Relaxed structures from a DFT study of Ti on Hf's site in free-standing monolayer 1T-HfS2

They can include metastable forms and reference structures, such as a clean host or a free molecule. Learned potentials proposed many of the starting structures, and made any amorphous part.

A slab (Hf35S72Ti), relaxed in HSE06:
108
Lattice="21.8967 0 0 -10.9484 18.9631 0 0 0 19" pbc="T T F"
S 1.744 1.007 8.107
S 5.45 1.046 8.069
S 9.116 1.049 8.065
S 12.78 1.049 8.066
S 16.446 1.046 8.068
S 20.153 1.008 8.107
S 0.001 4.203 8.077
S 3.63 4.198 8.072
S 7.292 4.21 8.062
S 10.948 4.211 8.06
S 14.605 4.21 8.062
S 18.267 4.198 8.071
S -1.819 7.367 8.078
S 1.819 7.367 8.077
S 5.466 7.371 8.067
S 9.121 7.375 8.059
S 12.776 7.375 8.06
S 16.431 7.371 8.068
S -3.647 10.535 8.071
S 0 10.533 8.074
S 3.647 10.535 8.071
S 7.297 10.543 8.064
S 10.949 10.543 8.059
S 14.6 10.543 8.064
S -5.478 13.703 8.07
S -1.826 13.697 8.07
S 1.826 13.697 8.071
S 5.477 13.704 8.07
S 9.129 13.721 8.065
S 12.768 13.721 8.065
S -7.31 16.863 8.071
S -3.658 16.857 8.071
S 0 16.855 8.068
S 3.658 16.857 8.071
S 7.31 16.863 8.071
S 10.948 16.951 8.105
Hf 3.615 0 9.506
Hf 7.287 0.001 9.5
Hf 10.949 0 9.497
Hf 14.611 0.001 9.5
Hf 18.282 0 9.505
Hf -1.805 3.129 9.511
Hf 1.804 3.131 9.511
Hf 5.462 3.155 9.493
Hf 9.12 3.159 9.492
Hf 12.776 3.159 9.492
Hf 16.433 3.155 9.491
Hf -3.643 6.309 9.503
Hf 0 6.309 9.517
Hf 3.643 6.31 9.503
Hf 7.296 6.319 9.492
Hf 10.949 6.321 9.489
Hf 14.601 6.319 9.493
Hf -5.474 9.481 9.498
Hf -1.825 9.478 9.507
Hf 1.824 9.478 9.506
Hf 5.474 9.482 9.498
Hf 9.124 9.485 9.489
Hf 12.773 9.486 9.49
Hf -3.653 12.645 9.502
Hf 0 12.642 9.503
Hf 3.652 12.644 9.502
Hf -7.304 12.652 9.497
Hf 7.305 12.652 9.495
Hf 10.948 12.655 9.488
Hf -9.14 15.831 9.505
Hf -5.484 15.81 9.507
Hf -1.828 15.805 9.502
Hf 1.827 15.805 9.502
Hf 5.483 15.809 9.508
Hf 9.137 15.833 9.507
Ti -10.946 18.957 9.497
S 0 2.011 10.907
S 3.642 2.101 10.938
S 7.293 2.107 10.926
S 10.948 2.108 10.925
S 14.604 2.108 10.926
S 18.255 2.101 10.937
S -1.821 5.247 10.941
S 1.821 5.247 10.941
S 5.473 5.262 10.928
S 9.123 5.267 10.922
S 12.773 5.267 10.923
S 16.424 5.261 10.928
S -3.651 8.422 10.933
S 0 8.424 10.94
S 3.651 8.422 10.933
S 7.301 8.428 10.924
S 10.948 8.43 10.92
S 14.596 8.428 10.925
S -5.481 11.593 10.929
S -1.827 11.589 10.934
S 1.827 11.589 10.934
S 5.481 11.593 10.929
S 9.127 11.594 10.923
S 12.769 11.594 10.923
S -7.314 14.764 10.934
S -3.654 14.752 10.934
S 0 14.752 10.932
S 3.654 14.752 10.934
S 7.314 14.763 10.934
S 10.949 14.758 10.933
S -5.494 17.915 10.936
S -1.83 17.914 10.929
S 1.83 17.914 10.929
S 5.494 17.916 10.935
S -9.207 17.957 10.904
S 9.205 17.956 10.904

A slab (Hf35S72Ti, charge -1, net moment 1 μB), relaxed in r2SCAN+rVV10:
108
Lattice="21.7999 0 0 -10.8999 18.8793 0 0 0 19" pbc="T T F"
S 5.449 1.046 8.042
S 7.264 4.194 8.048
S 9.081 7.344 8.05
S 10.9 10.492 8.048
S 12.719 13.639 8.042
S -7.258 16.776 8.035
S 10.904 16.817 8.044
S 1.79 1.026 8.052
S 9.084 1.044 8.058
S 12.722 1.044 8.067
S 16.366 1.042 8.08
S 20.024 1.023 8.106
S -0.014 4.186 8.074
S 3.616 4.189 8.059
S 10.901 4.193 8.055
S 14.538 4.193 8.062
S 18.183 4.184 8.081
S -1.81 7.336 8.08
S 1.805 7.338 8.074
S 5.44 7.343 8.061
S 12.719 7.342 8.055
S 16.357 7.34 8.066
S -3.627 10.487 8.071
S 0.002 10.486 8.08
S 3.627 10.492 8.073
S 7.261 10.496 8.061
S 14.538 10.491 8.058
S -5.445 13.635 8.062
S -1.813 13.633 8.073
S 1.82 13.634 8.08
S 5.448 13.646 8.075
S 9.08 13.651 8.059
S -3.631 16.777 8.062
S 0.005 16.777 8.071
S 3.641 16.779 8.08
S 7.268 16.798 8.074
Ti 0.001 -0.001 9.501
Hf 3.58 0.003 9.46
Hf 7.246 0.001 9.493
Hf 10.9 0 9.5
Hf 14.554 -0.001 9.509
Hf 18.219 -0.001 9.539
Hf -1.786 3.102 9.541
Hf 1.765 3.064 9.5
Hf 5.421 3.138 9.472
Hf 9.072 3.144 9.487
Hf 12.719 3.144 9.494
Hf 16.365 3.138 9.498
Hf -3.622 6.276 9.508
Hf 0.008 6.267 9.529
Hf 3.616 6.261 9.499
Hf 7.254 6.292 9.482
Hf 10.896 6.296 9.486
Hf 14.537 6.292 9.494
Hf -5.45 9.44 9.5
Hf -1.814 9.43 9.514
Hf 1.823 9.428 9.519
Hf 5.45 9.44 9.5
Hf 9.077 9.45 9.482
Hf 12.714 9.45 9.487
Hf -7.277 12.604 9.493
Hf -3.637 12.589 9.506
Hf 0.004 12.584 9.515
Hf 3.646 12.587 9.52
Hf 7.285 12.619 9.5
Hf 10.891 12.612 9.472
Hf -5.467 15.744 9.502
Hf -1.82 15.736 9.507
Hf 1.827 15.735 9.514
Hf 5.477 15.741 9.528
Hf 9.132 15.817 9.499
Hf 12.685 15.775 9.459
S 3.632 2.081 10.926
S 7.259 2.1 10.922
S 10.896 2.102 10.93
S 14.531 2.103 10.939
S 1.82 5.227 10.941
S 5.452 5.234 10.926
S 9.08 5.245 10.921
S 12.713 5.247 10.928
S 16.344 5.244 10.938
S -3.638 8.389 10.943
S 3.639 8.383 10.939
S 7.273 8.387 10.927
S 10.898 8.394 10.921
S 14.528 8.393 10.93
S -5.458 11.54 10.934
S -1.82 11.537 10.946
S 5.46 11.536 10.94
S 9.094 11.541 10.926
S 12.71 11.543 10.921
S -7.283 14.697 10.92
S -3.638 14.686 10.939
S -0.001 14.686 10.947
S 7.285 14.691 10.941
S 10.914 14.694 10.926
S -5.467 17.837 10.92
S -1.822 17.836 10.934
S 1.816 17.836 10.943
S -9.125 17.857 10.894
S 9.109 17.853 10.947
S -0.004 2.064 10.956
S 18.158 2.103 10.965
S -1.819 5.241 10.958
S 0 8.387 10.953
S 1.819 11.536 10.951
S 3.637 14.686 10.953
S 5.451 17.834 10.959

A slab (Hf35S72Ti, charge -1, net moment 1 μB), relaxed in HSE06:
108
Lattice="21.8967 0 0 -10.9484 18.9631 0 0 0 19" pbc="T T F"
S 1.804 1.046 8.05
S 9.129 1.045 8.048
S 5.474 1.051 8.031
S 7.298 4.215 8.035
S 10.954 4.209 8.043
S 9.12 7.378 8.039
S 12.78 7.373 8.041
S 10.946 10.538 8.037
S 14.607 10.535 8.046
S 12.774 13.697 8.034
S -7.291 16.851 8.028
S 12.783 1.044 8.071
S 16.438 1.043 8.096
S 20.102 1.036 8.119
S -0.016 4.212 8.09
S 3.631 4.218 8.061
S 14.607 4.208 8.061
S 18.262 4.205 8.093
S -1.816 7.37 8.095
S 1.811 7.376 8.092
S 5.461 7.382 8.066
S 16.435 7.37 8.066
S -3.637 10.531 8.073
S 0.004 10.533 8.098
S 3.64 10.541 8.093
S 7.286 10.545 8.068
S -5.465 13.694 8.053
S -1.814 13.691 8.079
S 1.829 13.694 8.1
S 5.466 13.708 8.096
S 9.111 13.71 8.066
S -3.643 16.848 8.054
S 0.01 16.848 8.077
S 3.658 16.85 8.1
S 7.293 16.87 8.095
S 10.943 16.876 8.055
Hf 3.595 0.003 9.449
Ti 0.001 -0.002 9.501
Hf 7.279 0.001 9.476
Hf 10.949 0 9.497
Hf 14.619 0 9.52
Hf 1.777 3.08 9.502
Hf 5.449 3.153 9.457
Hf 9.115 3.158 9.468
Hf 12.777 3.157 9.487
Hf 16.438 3.152 9.503
Hf -3.638 6.303 9.515
Hf 0.006 6.296 9.545
Hf 3.633 6.292 9.505
Hf 7.289 6.319 9.47
Hf 10.947 6.322 9.466
Hf 14.603 6.319 9.484
Hf -5.474 9.481 9.492
Hf -1.823 9.473 9.525
Hf 1.829 9.472 9.536
Hf 5.474 9.481 9.509
Hf 9.119 9.491 9.472
Hf 12.772 9.491 9.468
Hf -3.654 12.644 9.501
Hf 0.002 12.641 9.529
Hf 3.66 12.643 9.539
Hf -7.309 12.659 9.476
Hf 7.316 12.671 9.509
Hf 10.941 12.666 9.461
Hf -5.491 15.812 9.49
Hf -1.829 15.806 9.504
Hf 1.833 15.806 9.53
Hf 5.498 15.81 9.55
Hf 12.742 15.846 9.452
Hf 9.169 15.885 9.51
Hf -1.794 3.114 9.553
Hf 7.354 18.96 9.555
S 3.658 2.091 10.912
S 7.294 2.11 10.9
S 10.941 2.115 10.917
S 14.591 2.117 10.939
S 1.835 5.252 10.944
S 5.484 5.254 10.914
S 9.124 5.267 10.9
S 12.767 5.272 10.911
S 16.411 5.27 10.936
S -3.661 8.429 10.942
S 3.659 8.419 10.946
S 7.312 8.42 10.919
S 10.95 8.428 10.901
S 14.589 8.431 10.914
S -5.485 11.591 10.92
S -1.834 11.591 10.95
S 5.486 11.584 10.949
S 9.141 11.586 10.918
S 12.769 11.59 10.901
S 10.968 14.75 10.917
S -7.311 14.756 10.903
S -3.657 14.753 10.928
S -9.154 17.928 10.886
S -5.488 17.917 10.902
S -1.834 17.918 10.923
S 1.818 17.919 10.947
S 0.004 2.087 10.953
S 18.236 2.114 10.972
S -1.83 5.268 10.967
S -0.002 8.428 10.965
S 1.824 11.588 10.965
S 7.317 14.748 10.95
S -0.008 14.755 10.952
S 3.648 14.75 10.969
S 5.472 17.915 10.971
S 9.144 17.918 10.957

A slab (Hf35S72Ti, charge -2, net moment 2 μB), relaxed in r2SCAN+rVV10:
108
Lattice="21.7999 0 0 -10.8999 18.8793 0 0 0 19" pbc="T T F"
S 1.801 1.041 8.044
S 19.997 1.042 8.046
S 7.264 4.194 8.05
S 10.9 10.492 8.049
S 10.9 16.799 8.046
S 5.442 1.043 8.056
S 9.081 1.042 8.059
S 12.719 1.043 8.06
S 16.358 1.043 8.057
S -0.001 4.19 8.061
S 3.624 4.191 8.057
S 10.9 4.193 8.051
S 14.536 4.193 8.05
S 18.176 4.191 8.057
S -1.809 7.34 8.069
S 1.808 7.34 8.068
S 5.443 7.343 8.06
S 9.081 7.343 8.051
S 12.719 7.343 8.051
S 16.357 7.343 8.06
S -3.628 10.491 8.069
S 0 10.488 8.076
S 3.628 10.491 8.069
S 7.262 10.493 8.06
S 14.538 10.493 8.059
S -5.448 13.643 8.067
S -1.817 13.635 8.076
S 1.817 13.635 8.076
S 5.447 13.643 8.068
S 9.082 13.645 8.056
S 12.718 13.645 8.056
S -7.272 16.784 8.06
S -3.639 16.775 8.068
S 0 16.776 8.069
S 3.639 16.776 8.068
S 7.271 16.785 8.061
Ti 0 0 9.501
Hf 3.537 0 9.499
Hf 7.227 0 9.499
Hf 10.9 0 9.499
Hf 14.574 0 9.5
Hf 18.262 0.001 9.501
Hf -1.771 3.065 9.501
Hf 1.768 3.064 9.499
Hf 5.419 3.128 9.475
Hf 9.072 3.137 9.484
Hf 12.727 3.137 9.485
Hf 16.378 3.13 9.476
Hf -3.614 6.259 9.5
Hf 0 6.258 9.524
Hf 3.613 6.258 9.499
Hf 7.253 6.288 9.484
Hf 10.9 6.293 9.484
Hf 14.546 6.289 9.485
Hf -5.45 9.44 9.499
Hf -1.819 9.426 9.514
Hf 1.819 9.426 9.514
Hf 5.45 9.44 9.499
Hf 9.08 9.453 9.484
Hf 12.719 9.454 9.484
Hf -7.286 12.621 9.498
Hf -3.647 12.591 9.513
Hf 0 12.586 9.513
Hf 3.647 12.591 9.513
Hf 7.287 12.621 9.499
Hf 10.899 12.621 9.475
Hf -1.828 15.742 9.513
Hf 1.827 15.742 9.514
Hf -9.131 15.813 9.499
Hf -5.48 15.751 9.522
Hf 5.479 15.75 9.523
Hf 9.13 15.816 9.5
S 3.629 2.095 10.938
S 7.261 2.103 10.93
S 10.9 2.104 10.929
S 14.538 2.104 10.931
S 18.171 2.095 10.939
S -1.819 5.235 10.943
S 1.818 5.234 10.942
S 5.453 5.237 10.93
S 9.082 5.244 10.922
S 12.717 5.244 10.922
S 16.347 5.237 10.931
S -3.638 8.386 10.939
S 0 8.388 10.949
S 3.638 8.386 10.938
S 7.272 8.388 10.928
S 10.9 8.392 10.922
S 14.528 8.388 10.929
S -5.457 11.536 10.938
S -1.819 11.536 10.947
S 1.818 11.536 10.947
S 5.457 11.536 10.938
S 9.091 11.539 10.93
S 12.709 11.538 10.93
S -7.276 14.687 10.941
S -3.636 14.686 10.948
S 0 14.686 10.947
S 3.636 14.685 10.948
S 7.276 14.687 10.942
S 10.9 14.688 10.938
S -5.458 17.837 10.941
S -1.819 17.837 10.938
S 1.818 17.837 10.938
S 5.457 17.837 10.943
S 0 2.082 10.955
S -9.097 17.838 10.954
S 9.097 17.837 10.956

A slab (Hf35S72Ti, charge -2, net moment 2 μB), relaxed in HSE06:
108
Lattice="21.8967 0 0 -10.9484 18.9631 0 0 0 19" pbc="T T F"
S 1.84 1.064 8.035
S 20.057 1.063 8.035
S 10.948 16.839 8.038
S 5.474 1.046 8.061
S 9.124 1.046 8.065
S 12.773 1.047 8.066
S 16.424 1.046 8.061
S 0.001 4.212 8.064
S 3.643 4.217 8.061
S 7.299 4.214 8.052
S 10.949 4.211 8.054
S 14.599 4.213 8.052
S 18.254 4.217 8.061
S -1.815 7.375 8.076
S 1.815 7.375 8.076
S 5.468 7.378 8.065
S 9.121 7.376 8.054
S 12.776 7.376 8.054
S 16.429 7.378 8.065
S -3.643 10.538 8.075
S 0 10.535 8.083
S 3.643 10.538 8.075
S 7.293 10.538 8.065
S 10.949 10.535 8.052
S 14.604 10.539 8.065
S -5.469 13.704 8.075
S -1.825 13.696 8.083
S 1.824 13.696 8.083
S 5.469 13.704 8.075
S 9.117 13.699 8.06
S 12.779 13.7 8.061
S -3.655 16.848 8.076
S 0 16.849 8.075
S 3.655 16.848 8.076
S -7.301 16.857 8.064
S 7.301 16.857 8.064
Ti -0.001 0 9.5
Hf 3.536 -0.001 9.499
Hf 7.255 0 9.499
Hf 10.949 0 9.501
Hf 14.643 0 9.499
Hf 18.361 0 9.499
Hf -1.769 3.063 9.5
Hf 1.769 3.064 9.5
Hf 5.441 3.141 9.47
Hf 16.456 3.141 9.47
Hf 9.112 3.151 9.484
Hf 12.784 3.151 9.485
Hf -3.627 6.283 9.499
Hf 0 6.282 9.529
Hf 3.628 6.283 9.5
Hf 7.285 6.315 9.484
Hf 10.949 6.321 9.481
Hf 14.612 6.316 9.483
Hf -5.474 9.482 9.501
Hf -1.827 9.467 9.517
Hf 1.827 9.467 9.517
Hf 5.474 9.482 9.501
Hf 9.122 9.496 9.485
Hf 12.776 9.497 9.484
Hf -3.663 12.647 9.516
Hf 0 12.642 9.516
Hf 3.663 12.647 9.516
Hf -7.321 12.68 9.499
Hf 7.321 12.679 9.499
Hf 10.948 12.681 9.469
Hf -5.508 15.823 9.529
Hf -1.836 15.812 9.518
Hf 1.836 15.812 9.517
Hf 5.507 15.822 9.53
Hf -9.18 15.899 9.501
Hf 9.178 15.899 9.5
S 3.649 2.106 10.935
S 7.294 2.115 10.924
S 10.948 2.114 10.926
S 14.603 2.115 10.924
S 18.249 2.106 10.936
S -1.83 5.263 10.938
S 1.831 5.263 10.939
S 5.479 5.259 10.924
S 9.124 5.268 10.917
S 12.773 5.268 10.917
S 16.418 5.259 10.924
S -3.655 8.424 10.935
S 0 8.427 10.948
S 3.656 8.424 10.936
S 7.305 8.424 10.926
S 10.949 8.428 10.917
S 14.592 8.424 10.925
S -5.481 11.586 10.935
S -1.827 11.588 10.945
S 1.827 11.588 10.945
S 5.481 11.586 10.935
S 9.133 11.59 10.924
S 12.763 11.589 10.924
S -7.305 14.746 10.939
S -3.65 14.749 10.948
S 3.65 14.749 10.948
S 7.306 14.746 10.938
S 0 14.751 10.945
S 10.948 14.75 10.936
S -5.476 17.918 10.938
S -1.826 17.917 10.935
S 1.825 17.917 10.935
S 5.476 17.917 10.938
S 0 2.123 10.963
S -9.109 17.901 10.964
S 9.108 17.9 10.965

A slab (Hf35S72Ti, charge +1, net moment 1 μB), relaxed in HSE06:
108
Lattice="21.8967 0 0 -10.9484 18.9631 0 0 0 19" pbc="T T F"
S 16.41 1.078 7.894
S 1.946 1.142 8.047
S 12.791 1.056 8.037
S 20.216 1.137 7.969
S 14.62 4.221 8.039
S 0.073 4.275 8.024
S 18.259 4.258 8.006
S -1.82 7.412 8.036
S 3.652 10.518 8.046
S -0.017 10.554 8.044
S 5.471 13.63 8.032
S 9.127 13.551 8.048
S 1.799 13.697 8.026
S 7.306 16.711 7.97
S -0.026 16.867 8.049
S 3.621 16.854 7.99
S 5.483 1.067 8.122
S 9.131 1.062 8.078
S 7.327 4.223 8.088
S 10.969 4.218 8.072
S 3.704 4.254 8.063
S 1.846 7.397 8.052
S 5.501 7.37 8.065
S 9.145 7.368 8.097
S 12.784 7.383 8.086
S 16.418 7.408 8.062
S 7.308 10.476 8.065
S 10.958 10.532 8.13
S -3.672 10.571 8.074
S 14.573 10.582 8.112
S -5.525 13.742 8.128
S -1.86 13.719 8.07
S -3.697 16.874 8.101
S -7.437 16.846 8.239
S 12.723 13.834 8.251
S 10.639 17.135 8.636
Hf 18.253 0.043 9.128
Hf 14.608 -0.001 9.447
Hf -1.767 3.171 9.385
Hf 16.468 3.183 9.437
Hf 3.605 12.635 9.448
Hf 5.408 15.796 9.385
Hf 7.295 0.027 9.535
Hf 10.952 0.01 9.488
Ti 0.248 0.433 9.49
Hf 5.513 3.175 9.531
Hf 9.153 3.162 9.514
Hf 12.807 3.156 9.481
Hf 1.898 3.289 9.504
Hf -3.623 6.33 9.466
Hf 7.323 6.31 9.533
Hf 10.972 6.302 9.523
Hf 14.62 6.322 9.493
Hf -0.006 6.362 9.472
Hf 3.67 6.356 9.502
Hf 5.449 9.436 9.502
Hf -5.466 9.489 9.512
Hf -1.838 9.507 9.488
Hf 1.804 9.497 9.47
Hf 12.787 9.459 9.544
Hf 7.21 12.487 9.502
Hf -3.67 12.669 9.521
Hf -0.028 12.652 9.479
Hf 8.918 15.445 9.503
Hf -1.834 15.822 9.508
Hf 1.799 15.802 9.458
Hf 3.633 0.052 9.617
Hf 9.14 9.439 9.555
Hf -7.305 12.65 9.553
Hf 10.977 12.582 9.617
Hf -5.477 15.852 9.563
Hf -9.089 15.83 9.872
S 9.526 17.782 10.36
S 18.31 1.981 10.761
S 5.619 17.936 10.75
S 10.992 2.105 10.928
S 14.665 2.086 10.872
S 12.812 5.248 10.932
S 16.462 5.235 10.9
S -1.817 5.281 10.88
S 1.832 5.336 10.942
S -3.646 8.438 10.923
S 3.632 8.449 10.939
S -0.006 8.457 10.916
S -1.831 11.608 10.93
S 1.809 11.604 10.906
S 5.419 11.567 10.939
S 0.002 14.762 10.915
S 3.641 14.755 10.872
S -1.793 17.922 10.939
S 1.878 17.912 10.889
S 7.33 2.129 10.965
S 3.667 2.198 10.979
S 0.016 2.252 10.95
S 5.484 5.296 10.952
S 9.15 5.262 10.959
S 7.285 8.421 10.957
S 10.964 8.406 10.976
S 14.621 8.411 10.952
S -5.481 11.605 10.964
S 9.07 11.552 10.972
S 12.787 11.562 11.011
S 7.172 14.68 10.956
S 10.821 14.683 11.033
S -3.654 14.771 10.962
S -5.442 17.941 10.996
S -9.128 18.08 11.025
S -7.271 14.751 11.106

A slab (Hf35S72Ti), relaxed in HSE06:
108
Lattice="21.8967 0 0 -10.9484 18.9631 0 0 0 19" pbc="T T F"
S 1.748 1.02 8.105
S 20.159 1.021 8.106
S 5.456 1.058 8.066
S 9.122 1.059 8.064
S 12.785 1.06 8.066
S 16.451 1.06 8.068
S 0.004 4.214 8.081
S 3.635 4.207 8.072
S 7.297 4.219 8.062
S 10.955 4.22 8.061
S 14.612 4.221 8.068
S 18.271 4.209 8.077
S -1.816 7.376 8.085
S 1.822 7.375 8.08
S 5.469 7.378 8.065
S 9.127 7.382 8.056
S 12.784 7.383 8.061
S 16.438 7.379 8.075
S -3.642 10.543 8.075
S 0.003 10.54 8.076
S 3.65 10.543 8.066
S 10.956 10.55 8.052
S 7.302 10.55 8.055
S 14.608 10.55 8.065
S -5.471 13.711 8.069
S -1.822 13.705 8.07
S 1.829 13.705 8.066
S 5.481 13.713 8.061
S 9.134 13.729 8.053
S 12.776 13.728 8.056
S -7.302 16.874 8.064
S -3.652 16.866 8.068
S 0.004 16.865 8.066
S 3.661 16.868 8.066
S 7.313 16.875 8.062
S 10.954 16.964 8.095
Ti 0.008 0.012 9.503
Hf 3.621 0.01 9.502
Hf 7.292 0.01 9.497
Hf 10.954 0.01 9.496
Hf 14.616 0.009 9.498
Hf 18.288 0.01 9.501
Hf -1.803 3.14 9.511
Hf 1.814 3.142 9.51
Hf 5.469 3.164 9.494
Hf 9.125 3.169 9.492
Hf 12.782 3.168 9.496
Hf 16.438 3.164 9.5
Hf -3.638 6.32 9.514
Hf 0.005 6.319 9.523
Hf 3.649 6.321 9.505
Hf 7.301 6.329 9.491
Hf 10.954 6.331 9.49
Hf 14.606 6.329 9.5
Hf -5.469 9.491 9.503
Hf -1.819 9.487 9.513
Hf 1.83 9.487 9.507
Hf 5.48 9.492 9.492
Hf 9.129 9.495 9.482
Hf 12.778 9.495 9.488
Hf -7.3 12.663 9.495
Hf -3.647 12.654 9.504
Hf 0.005 12.652 9.503
Hf 3.658 12.654 9.496
Hf 7.311 12.664 9.486
Hf 10.953 12.665 9.478
Hf -9.136 15.842 9.49
Hf -5.48 15.818 9.505
Hf -1.823 15.814 9.5
Hf 1.834 15.814 9.497
Hf 5.49 15.819 9.501
Hf 9.147 15.844 9.492
S 0.006 2.018 10.908
S 3.648 2.109 10.937
S 7.299 2.116 10.927
S 10.952 2.117 10.926
S 14.607 2.115 10.93
S 18.26 2.107 10.94
S -1.815 5.254 10.948
S 1.828 5.255 10.945
S 5.479 5.272 10.928
S 9.128 5.277 10.923
S 12.776 5.277 10.927
S 16.428 5.271 10.937
S -3.647 8.434 10.941
S 0.007 8.435 10.945
S 3.659 8.433 10.932
S 7.307 8.44 10.92
S 10.951 8.441 10.919
S 14.598 8.44 10.929
S -5.478 11.604 10.931
S -1.821 11.601 10.938
S 1.834 11.6 10.933
S 5.488 11.603 10.921
S 9.133 11.605 10.913
S 12.771 11.606 10.919
S -7.313 14.774 10.928
S -3.65 14.763 10.934
S 0.006 14.763 10.931
S 3.66 14.762 10.928
S 7.321 14.771 10.924
S 10.953 14.767 10.922
S -5.49 17.925 10.933
S -1.825 17.923 10.928
S 1.835 17.922 10.928
S 5.5 17.923 10.931
S -9.2 17.962 10.898
S 9.209 17.961 10.898

A slab (Hf35S72Ti, charge -2), relaxed in HSE06:
108
Lattice="21.8967 0 0 -10.9484 18.9631 0 0 0 19" pbc="T T F"
S -7.296 16.855 8.032
S 7.31 16.867 8.043
S 10.965 16.932 8.046
S 1.773 0.997 8.071
S 5.464 1.045 8.058
S 9.121 1.049 8.066
S 12.779 1.049 8.068
S 16.441 1.047 8.07
S 20.137 1.008 8.096
S -0.003 4.194 8.052
S 3.626 4.196 8.062
S 7.29 4.209 8.058
S 10.947 4.213 8.063
S 14.605 4.211 8.062
S 18.268 4.198 8.071
S -1.816 7.361 8.081
S 1.816 7.36 8.079
S 5.465 7.369 8.067
S 9.12 7.376 8.062
S 12.773 7.376 8.062
S 16.431 7.37 8.069
S -3.643 10.533 8.071
S 0.003 10.528 8.077
S 3.647 10.534 8.068
S 7.297 10.544 8.063
S 10.948 10.545 8.051
S 14.602 10.541 8.063
S -5.472 13.7 8.07
S -1.822 13.693 8.075
S 1.83 13.694 8.076
S 5.48 13.707 8.072
S 9.126 13.722 8.056
S 12.777 13.711 8.053
S -3.652 16.853 8.071
S 0.003 16.852 8.071
S 3.661 16.855 8.075
Ti 0.001 0 9.5
Hf 3.584 0.003 9.486
Hf 7.271 0.001 9.497
Hf 10.948 0 9.5
Hf 14.626 -0.001 9.503
Hf -1.78 3.097 9.522
Hf 1.768 3.069 9.509
Hf 5.426 3.142 9.483
Hf 16.461 3.14 9.494
Hf 9.105 3.16 9.493
Hf 12.782 3.159 9.493
Hf -3.633 6.293 9.506
Hf 0.006 6.269 9.529
Hf 3.627 6.279 9.504
Hf 7.279 6.319 9.489
Hf 10.941 6.328 9.488
Hf 14.605 6.317 9.493
Hf -5.474 9.481 9.501
Hf -1.818 9.463 9.512
Hf 1.833 9.461 9.515
Hf 5.474 9.481 9.501
Hf 9.116 9.502 9.487
Hf 12.767 9.499 9.489
Hf -3.656 12.646 9.508
Hf 0.008 12.635 9.514
Hf 3.67 12.644 9.513
Hf -7.315 12.67 9.495
Hf 7.322 12.683 9.497
Hf 10.943 12.693 9.473
Hf -5.512 15.822 9.506
Hf -1.833 15.803 9.508
Hf 1.844 15.802 9.508
Hf 5.524 15.821 9.518
Hf 9.181 15.893 9.492
Hf 12.729 15.865 9.478
Hf 7.365 18.96 9.514
S 7.288 2.108 10.926
S 10.946 2.111 10.93
S 14.601 2.11 10.93
S 1.822 5.241 10.946
S -1.828 5.251 10.948
S 5.469 5.256 10.929
S 9.119 5.269 10.926
S 12.771 5.269 10.925
S 16.421 5.263 10.931
S -3.653 8.422 10.938
S 0.001 8.417 10.95
S 3.652 8.419 10.939
S 7.302 8.428 10.934
S 10.946 8.434 10.924
S 14.593 8.43 10.93
S -5.482 11.593 10.932
S -1.824 11.586 10.939
S 1.829 11.587 10.94
S 5.484 11.593 10.934
S 9.133 11.603 10.923
S 12.765 11.601 10.92
S 0.003 14.75 10.938
S -7.319 14.765 10.93
S -3.656 14.752 10.939
S 3.659 14.754 10.944
S 7.324 14.767 10.939
S 10.953 14.769 10.949
S -5.493 17.916 10.931
S -1.83 17.914 10.933
S 1.829 17.914 10.935
S 5.486 17.918 10.942
S -9.189 17.954 10.903
S 9.176 17.966 10.929
S -0.016 2.03 10.954
S 3.639 2.095 10.958
S 18.245 2.107 10.968
